Relaxed point defects in AlTaO4 (C2/m)

Each is one defect in a periodic cell, named by the atoms that it adds and removes. Nearby atoms may have rearranged, and its site needn't be the most stable one. Unless it was free, the lattice is the bulk crystal's, which may come from another functional.

Fe in place of one Al atom (Al31FeO128Ta32, charge +1, atomic moments summing to 3.9 μB), loosely relaxed in r2SCAN:
192
Lattice="12.1316 7.5566 0.0024 -12.1316 7.5566 -0.0024 8.2052 0 12.3046" pbc="T T T"
O 1.658 3.786 0.16
O -4.396 5.667 0.162
O 7.721 5.668 0.162
O -10.496 7.557 0.197
O 1.658 7.557 0.162
O -4.396 9.447 0.162
O 7.721 9.447 0.162
O 1.658 11.328 0.16
Ta -1.807 3.78 1.632
Ta -7.842 5.653 1.631
Ta 4.26 5.674 1.633
Ta -1.802 7.557 1.633
Ta 10.265 7.557 1.618
Ta 4.26 9.44 1.633
Ta -7.842 9.461 1.631
Ta -1.807 11.333 1.632
O 3.759 3.785 1.823
O -2.297 5.667 1.83
O 9.814 5.666 1.828
O -8.303 7.557 1.818
O 3.758 7.557 1.829
O -2.297 9.447 1.83
O 9.814 9.448 1.828
O 3.759 11.329 1.823
Al 1.801 3.821 1.963
Al -4.244 5.668 1.971
Al 7.862 5.654 1.973
Fe -10.347 7.557 1.961
Al 1.802 7.557 1.971
Al -4.244 9.445 1.971
Al 7.862 9.459 1.973
Al 1.801 11.293 1.963
O 2.201 1.925 2.21
O -3.887 3.781 2.199
O -0.013 3.776 2.243
O -6.062 5.653 2.238
O 2.171 5.676 2.199
O 6.047 5.663 2.24
O -3.883 7.557 2.199
O -0.014 7.557 2.247
O 8.229 7.557 2.192
O 2.171 9.438 2.199
O 6.047 9.45 2.24
O -6.062 9.46 2.238
O -3.887 11.332 2.199
O -0.014 11.338 2.243
O 2.201 13.189 2.21
O 12.065 7.557 2.266
O 4.125 1.897 3.899
O -1.949 3.765 3.904
O 1.928 3.789 3.945
O -4.136 5.667 3.949
O 4.111 5.668 3.902
O 7.983 5.67 3.944
O -1.95 7.557 3.905
O 10.159 7.557 3.921
O 14.086 7.557 3.878
O -4.136 9.446 3.949
O 4.111 9.446 3.902
O 7.982 9.443 3.944
O -1.95 11.348 3.904
O 1.927 11.324 3.945
O 4.124 13.216 3.899
O 1.92 7.557 3.951
Al 2.311 1.938 4.173
Al 8.359 3.782 4.175
Al 2.292 5.678 4.179
Al -3.769 7.557 4.169
Al 8.335 7.557 4.181
Al 2.292 9.436 4.179
Al 8.359 11.331 4.175
Al 2.311 13.176 4.173
O 0.36 1.874 4.311
O 6.408 3.779 4.32
O 0.335 5.664 4.324
O -5.719 7.557 4.313
O 6.395 7.557 4.316
O 0.334 9.449 4.324
O 6.408 11.334 4.32
O 0.36 13.239 4.31
Ta 5.919 1.89 4.513
Ta -0.162 3.775 4.508
Ta 5.901 5.666 4.513
Ta -0.164 7.557 4.514
Ta 11.935 7.557 4.517
Ta 5.901 9.447 4.513
Ta -0.162 11.338 4.508
Ta 5.919 13.223 4.513
O 2.437 1.856 5.973
O 8.506 3.777 5.985
O 2.438 5.67 5.985
O -3.617 7.556 5.983
O 8.493 7.556 5.987
O 2.438 9.443 5.985
O 8.506 11.335 5.985
O 2.437 13.256 5.973
O 5.767 1.888 6.315
O -0.306 3.767 6.31
O 5.76 5.667 6.316
O -0.324 7.557 6.319
O 11.816 7.557 6.318
O 5.76 9.447 6.316
O -0.306 11.347 6.31
O 5.767 13.227 6.315
Ta 2.292 1.887 7.786
Ta 8.36 3.78 7.788
Ta 2.298 5.667 7.79
Ta -3.782 7.557 7.779
Ta 8.357 7.557 7.792
Ta 2.298 9.446 7.79
Ta 8.36 11.333 7.788
Ta 2.292 13.227 7.786
O 7.862 1.886 7.981
O 1.793 3.776 7.966
O 7.862 5.666 7.982
O 1.794 7.557 7.977
O 13.918 7.557 7.982
O 7.862 9.448 7.982
O 1.793 11.338 7.967
O 7.862 13.227 7.981
Al 5.906 1.894 8.124
Al -0.159 3.777 8.122
Al 5.91 5.668 8.126
Al -0.15 7.557 8.122
Al 11.969 7.557 8.134
Al 5.91 9.446 8.126
Al -0.159 11.336 8.122
Al 5.906 13.219 8.124
O -5.848 7.557 8.343
O 4.083 1.888 8.387
O 6.279 3.777 8.35
O 10.152 3.767 8.4
O 0.209 5.667 8.354
O 4.088 5.666 8.392
O 12.341 5.668 8.352
O -1.982 7.557 8.435
O 6.278 7.557 8.352
O 10.15 7.557 8.397
O 0.209 9.446 8.354
O 4.088 9.447 8.392
O 12.341 9.446 8.352
O 6.279 11.336 8.35
O 10.152 11.346 8.4
O 4.083 13.226 8.387
O 14.28 5.667 10.049
O 14.28 9.447 10.049
O 6.022 1.886 10.094
O 8.217 3.777 10.057
O 12.09 3.776 10.1
O 2.154 5.664 10.053
O 6.026 5.666 10.098
O -3.914 7.557 10.068
O -0.038 7.557 10.098
O 8.215 7.557 10.057
O 12.089 7.557 10.101
O 2.154 9.45 10.053
O 6.026 9.447 10.098
O 8.217 11.336 10.057
O 12.09 11.337 10.1
O 6.022 13.227 10.094
Al 6.393 3.778 10.323
Al 0.338 5.661 10.323
Al 12.46 5.669 10.325
Al 6.394 7.557 10.325
Al 18.513 7.557 10.317
Al 12.46 9.444 10.325
Al 0.338 9.452 10.323
Al 6.393 11.336 10.323
O 4.443 3.776 10.467
O -1.623 5.676 10.499
O 10.506 5.667 10.47
O 4.443 7.556 10.469
O 16.569 7.556 10.466
O -1.623 9.437 10.499
O 10.506 9.446 10.471
O 4.443 11.337 10.467
Ta -2.117 7.556 10.613
Ta 10.007 3.786 10.659
Ta 3.948 5.667 10.662
Ta 16.069 5.665 10.661
Ta 10.005 7.556 10.663
Ta 3.948 9.446 10.662
Ta 16.069 9.448 10.661
Ta 10.007 11.327 10.659
O 6.541 3.773 12.134
O 0.488 5.662 12.132
O 12.609 5.67 12.134
O 6.544 7.556 12.135
O 18.664 7.556 12.128
O 12.609 9.443 12.134
O 0.488 9.451 12.132
O 6.541 11.339 12.134

Fe in place of one Al atom (Al31FeO128Ta32, atomic moments summing to 4.8 μB), loosely relaxed in r2SCAN:
192
Lattice="12.1316 7.5566 0.0024 -12.1316 7.5566 -0.0024 8.2052 0 12.3046" pbc="T T T"
O -10.535 7.557 0.069
O 1.67 3.775 0.165
O -4.402 5.667 0.163
O 7.724 5.67 0.167
O 1.663 7.557 0.166
O -4.402 9.446 0.163
O 7.723 9.444 0.167
O 1.67 11.339 0.165
Ta -1.803 3.779 1.638
Ta -7.856 5.657 1.634
Ta 4.265 5.674 1.636
Ta -1.805 7.557 1.635
Ta 10.269 7.557 1.629
Ta 4.265 9.44 1.636
Ta -7.856 9.457 1.634
Ta -1.803 11.335 1.638
O 3.773 3.796 1.831
O -2.303 5.667 1.826
O 9.811 5.662 1.83
O -8.268 7.557 1.815
O 3.758 7.557 1.834
O -2.303 9.446 1.826
O 9.81 9.452 1.83
O 3.773 11.318 1.831
Fe -10.361 7.557 1.92
Al 1.816 3.801 1.979
Al -4.253 5.665 1.973
Al 7.866 5.658 1.978
Al 1.808 7.557 1.977
Al -4.253 9.449 1.973
Al 7.866 9.455 1.978
Al 1.816 11.313 1.979
O 2.213 1.935 2.221
O -3.888 3.781 2.201
O -0.01 3.778 2.24
O -6.069 5.64 2.245
O 2.176 5.673 2.203
O 6.053 5.668 2.249
O -3.889 7.557 2.193
O -0.013 7.556 2.24
O 8.222 7.557 2.202
O 2.176 9.44 2.203
O 6.053 9.445 2.249
O -6.069 9.473 2.245
O -3.888 11.332 2.201
O -0.01 11.335 2.24
O 2.213 13.178 2.222
O 12.036 7.557 2.277
O 4.123 1.889 3.911
O -1.948 3.777 3.902
O -4.134 5.667 3.946
O 4.115 5.671 3.909
O -1.951 7.557 3.898
O 10.16 7.556 3.921
O -4.134 9.446 3.946
O 4.115 9.442 3.909
O -1.948 11.336 3.902
O 4.123 13.225 3.911
O 1.925 3.785 3.957
O 7.988 5.668 3.951
O 1.925 7.556 3.951
O 14.051 7.557 4.041
O 7.988 9.446 3.951
O 1.925 11.328 3.957
Al 2.299 1.888 4.185
Al 8.362 3.779 4.176
Al 2.294 5.671 4.179
Al -3.773 7.557 4.16
Al 8.35 7.556 4.184
Al 2.294 9.443 4.179
Al 8.362 11.334 4.176
Al 2.299 13.225 4.185
O 0.339 1.889 4.317
O 6.411 3.779 4.326
O 0.341 5.668 4.317
O -5.722 7.556 4.308
O 6.403 7.556 4.325
O 0.341 9.444 4.317
O 6.411 11.333 4.326
O 0.339 13.224 4.317
Ta 5.913 1.89 4.513
Ta -0.156 3.777 4.512
Ta 5.906 5.666 4.517
Ta -0.159 7.556 4.504
Ta 11.96 7.556 4.526
Ta 5.906 9.447 4.517
Ta -0.156 11.335 4.512
Ta 5.913 13.223 4.513
O 2.444 1.911 5.993
O 8.509 3.78 5.986
O 2.442 5.668 5.987
O -3.633 7.556 5.966
O 8.493 7.556 5.994
O 2.442 9.444 5.987
O 8.509 11.332 5.986
O 2.444 13.202 5.993
O 5.765 1.89 6.317
O -0.302 3.778 6.316
O 5.763 5.667 6.321
O -0.298 7.557 6.308
O 11.814 7.557 6.329
O 5.763 9.447 6.321
O -0.302 11.336 6.316
O 5.765 13.224 6.317
Ta 2.295 1.891 7.794
Ta 8.361 3.779 7.79
Ta 2.297 5.667 7.79
Ta -3.787 7.557 7.766
Ta 8.36 7.557 7.797
Ta 2.297 9.447 7.79
Ta 8.361 11.334 7.79
Ta 2.295 13.222 7.794
O 7.858 1.889 7.973
O 1.795 3.78 7.987
O 7.862 5.667 7.987
O 1.8 7.557 7.979
O 13.926 7.557 7.981
O 7.862 9.447 7.987
O 1.795 11.333 7.987
O 7.858 13.224 7.973
Al 5.905 1.893 8.125
Al -0.156 3.778 8.125
Al 5.91 5.667 8.13
Al -0.148 7.557 8.111
Al 11.974 7.557 8.133
Al 5.91 9.446 8.13
Al -0.157 11.336 8.125
Al 5.905 13.221 8.125
O 0.214 5.668 8.347
O -5.864 7.557 8.338
O 0.214 9.446 8.347
O 4.086 1.893 8.399
O 6.279 3.779 8.355
O 10.153 3.781 8.396
O 4.089 5.666 8.399
O 12.343 5.668 8.356
O -1.981 7.557 8.361
O 6.278 7.557 8.357
O 10.152 7.557 8.403
O 4.089 9.447 8.399
O 12.343 9.446 8.356
O 6.279 11.334 8.355
O 10.153 11.332 8.396
O 4.086 13.221 8.399
O -3.927 7.557 10.013
O 6.027 1.888 10.097
O 8.219 3.775 10.06
O 12.093 3.78 10.1
O 2.153 5.669 10.059
O 6.028 5.667 10.103
O 14.284 5.666 10.062
O -0.036 7.556 10.08
O 8.217 7.557 10.063
O 12.092 7.556 10.103
O 2.153 9.444 10.059
O 6.028 9.446 10.103
O 14.284 9.447 10.062
O 8.219 11.338 10.06
O 12.093 11.333 10.1
O 6.027 13.225 10.097
Al 6.397 3.777 10.327
Al 0.331 5.665 10.321
Al 12.462 5.668 10.328
Al 6.395 7.556 10.327
Al 18.521 7.556 10.32
Al 0.331 9.448 10.321
Al 12.462 9.445 10.328
Al 6.397 11.336 10.327
O 4.445 3.777 10.474
O -1.621 5.666 10.45
O 10.509 5.667 10.473
O 4.444 7.556 10.473
O 16.571 7.556 10.469
O -1.621 9.447 10.45
O 10.509 9.446 10.473
O 4.445 11.335 10.474
Ta -2.125 7.556 10.573
Ta 10.011 3.779 10.665
Ta 3.945 5.667 10.664
Ta 16.075 5.667 10.667
Ta 10.01 7.556 10.667
Ta 3.945 9.446 10.664
Ta 16.075 9.445 10.667
Ta 10.011 11.334 10.665
O 6.544 3.775 12.138
O 0.469 5.655 12.13
O 12.61 5.674 12.136
O 6.543 7.556 12.136
O 18.666 7.556 12.13
O 12.61 9.438 12.136
O 0.469 9.458 12.131
O 6.544 11.337 12.138

Fe in place of one Al atom (Al31FeO128Ta32, charge +2, atomic moments summing to 2.9 μB), loosely relaxed in r2SCAN:
192
Lattice="12.1316 7.5566 0.0024 -12.1316 7.5566 -0.0024 8.2052 0 12.3046" pbc="T T T"
O 1.643 3.78 0.171
O -4.398 5.665 0.172
O 7.734 5.666 0.179
O -10.48 7.557 0.231
O 1.66 7.557 0.177
O -4.398 9.449 0.172
O 7.734 9.448 0.179
O 1.643 11.334 0.171
Ta -1.816 3.784 1.639
Ta -7.846 5.634 1.644
Ta -1.801 7.557 1.641
Ta 10.302 7.557 1.638
Ta -7.846 9.48 1.644
Ta -1.816 11.33 1.639
Ta 4.262 5.675 1.65
Ta 4.262 9.438 1.65
O 3.72 3.767 1.83
O -2.3 5.668 1.842
O 9.836 5.674 1.843
O -8.416 7.557 1.84
O 3.768 7.557 1.836
O -2.3 9.446 1.842
O 9.836 9.439 1.843
O 3.72 11.346 1.83
Al 1.768 3.86 1.961
Al -4.243 5.672 1.977
Al 7.871 5.659 1.984
Fe -10.298 7.557 1.983
Al 1.8 7.557 1.983
Al -4.243 9.442 1.977
Al 7.871 9.455 1.984
Al 1.768 11.254 1.961
O 2.155 1.85 2.213
O -3.885 3.779 2.209
O -6.073 5.67 2.231
O 2.171 5.683 2.21
O 6.05 5.66 2.246
O -3.885 7.557 2.21
O 8.26 7.557 2.197
O -6.073 9.443 2.231
O 2.17 9.43 2.21
O 6.049 9.453 2.246
O -3.885 11.334 2.209
O 2.155 13.263 2.213
O -0.024 3.78 2.256
O -0.015 7.557 2.26
O 12.171 7.557 2.267
O -0.024 11.334 2.256
O 4.115 1.892 3.888
O -1.952 3.766 3.918
O 1.928 3.772 3.927
O 4.113 5.66 3.906
O -1.951 7.557 3.917
O 10.199 7.557 3.91
O 14.105 7.557 3.923
O 4.113 9.453 3.906
O -1.952 11.347 3.918
O 1.928 11.341 3.927
O 4.115 13.221 3.888
O -4.15 5.668 3.955
O 7.989 5.671 3.951
O 1.923 7.557 3.961
O -4.15 9.446 3.955
O 7.989 9.442 3.951
Al 2.31 1.931 4.214
Al 8.358 3.781 4.187
Al 2.295 5.676 4.193
Al -3.772 7.557 4.178
Al 8.356 7.557 4.19
Al 2.295 9.437 4.193
Al 8.358 11.332 4.187
Al 2.31 13.183 4.214
O 0.366 1.872 4.33
O 6.403 3.778 4.323
O 0.34 5.66 4.335
O -5.73 7.557 4.319
O 6.405 7.556 4.318
O 0.34 9.453 4.335
O 6.403 11.335 4.323
O 0.366 13.241 4.33
Ta 5.913 1.891 4.527
Ta -0.167 3.776 4.521
Ta 5.906 5.669 4.524
Ta -0.165 7.556 4.523
Ta 5.906 9.444 4.524
Ta -0.168 11.337 4.521
Ta 5.913 13.223 4.527
Ta 11.959 7.557 4.558
O 2.445 1.864 6
O 8.501 3.773 5.994
O 2.439 5.653 5.994
O -3.625 7.556 5.992
O 8.519 7.556 5.992
O 2.439 9.459 5.995
O 8.501 11.339 5.994
O 2.445 13.248 6
O 5.757 1.886 6.324
O -0.306 3.764 6.323
O 5.762 5.669 6.323
O -0.331 7.557 6.327
O 11.817 7.557 6.348
O 5.762 9.445 6.323
O -0.306 11.35 6.323
O 5.757 13.228 6.324
Ta 2.293 1.888 7.815
Ta 8.358 3.781 7.798
Ta 2.299 5.666 7.801
Ta -3.787 7.557 7.786
Ta 8.362 7.557 7.799
Ta 2.299 9.447 7.801
Ta 8.358 11.333 7.798
Ta 2.293 13.225 7.815
O 7.86 1.885 7.991
O 1.79 3.776 7.986
O 7.865 5.667 7.987
O 1.792 7.557 7.977
O 13.918 7.557 8.001
O 7.865 9.447 7.987
O 1.79 11.338 7.986
O 7.86 13.229 7.991
Al 5.906 1.895 8.138
Al -0.159 3.779 8.137
Al 5.91 5.669 8.136
Al -0.151 7.557 8.129
Al 5.911 9.444 8.136
Al -0.159 11.335 8.137
Al 5.906 13.219 8.138
Al 11.971 7.557 8.164
O 4.086 1.885 8.408
O 6.28 3.777 8.358
O 10.151 3.762 8.418
O 0.206 5.669 8.365
O 4.088 5.667 8.401
O 12.34 5.667 8.374
O -5.846 7.557 8.354
O 6.282 7.557 8.359
O 10.152 7.557 8.417
O 0.206 9.444 8.365
O 4.088 9.447 8.401
O 12.34 9.447 8.375
O 6.28 11.337 8.358
O 10.151 11.352 8.418
O 4.086 13.229 8.408
O -1.985 7.557 8.456
O 6.027 1.886 10.108
O 8.215 3.777 10.066
O 12.087 3.77 10.119
O 2.154 5.667 10.064
O 6.027 5.666 10.107
O 14.281 5.666 10.07
O -3.913 7.557 10.091
O -0.04 7.557 10.107
O 8.215 7.557 10.067
O 12.09 7.557 10.126
O 2.154 9.447 10.064
O 6.027 9.447 10.107
O 14.281 9.447 10.07
O 8.215 11.336 10.066
O 12.087 11.343 10.119
O 6.027 13.227 10.108
Al 6.392 3.779 10.331
Al 0.342 5.665 10.331
Al 12.461 5.665 10.343
Al 6.395 7.557 10.333
Al 18.513 7.557 10.328
Al 0.342 9.448 10.331
Al 12.461 9.448 10.343
Al 6.392 11.334 10.331
O 4.445 3.776 10.479
O -1.627 5.68 10.528
O 10.507 5.666 10.491
O 4.446 7.556 10.48
O 16.578 7.556 10.49
O -1.627 9.433 10.528
O 10.507 9.447 10.491
O 4.445 11.337 10.479
Ta -2.115 7.556 10.611
Ta 10.003 3.788 10.667
Ta 3.949 5.668 10.672
Ta 16.074 5.664 10.677
Ta 10.002 7.556 10.676
Ta 3.949 9.445 10.672
Ta 16.074 9.449 10.677
Ta 10.003 11.325 10.668
O 6.541 3.773 12.144
O 0.482 5.691 12.149
O 6.547 7.556 12.146
O 18.681 7.556 12.15
O 0.482 9.421 12.149
O 6.541 11.339 12.144
O 12.607 5.654 12.155
O 12.606 9.459 12.155
